Relaxed surfaces of HfN (Fm-3m)

Miller indices refer to the conventional cell with roughly a = 4.5 Å. A slab's termination, or an adsorbate's site, needn't be the most stable one. Unless it was free, the lattice is the bulk crystal's, which may come from another functional.

A (100) slab with N added as an adsorbate (Hf16N17), relaxed in RPBE with the first 16 atoms held:
33
Lattice="6.4688 0 0 0 6.4688 0 0 0 21.8612" pbc="T T F"
N 1.617 1.617 6.189
N 4.852 1.617 6.189
N 1.617 4.852 6.189
N 4.852 4.852 6.189
Hf 0 0 6.358
Hf 3.234 0 6.358
Hf 0 3.234 6.358
Hf 3.234 3.234 6.358
N 0 0 8.508
N 3.234 0 8.508
N 0 3.234 8.508
N 3.234 3.234 8.508
Hf 1.617 1.617 8.56
Hf 4.852 1.617 8.56
Hf 1.617 4.852 8.56
Hf 4.852 4.852 8.56
Hf 0.055 0 10.763
Hf 3.179 0 10.763
Hf 0.065 3.234 10.781
Hf 3.169 3.234 10.781
N 1.617 1.626 10.935
N 4.852 1.638 10.873
N 1.617 4.843 10.935
N 4.852 4.831 10.873
N 3.381 0 12.927
N 6.322 0 12.927
Hf 4.852 1.627 12.97
Hf 4.852 4.842 12.97
N 3.259 3.234 13.198
N 6.445 3.234 13.198
Hf 1.617 1.469 13.44
Hf 1.617 5 13.44
N 1.617 0 14.797
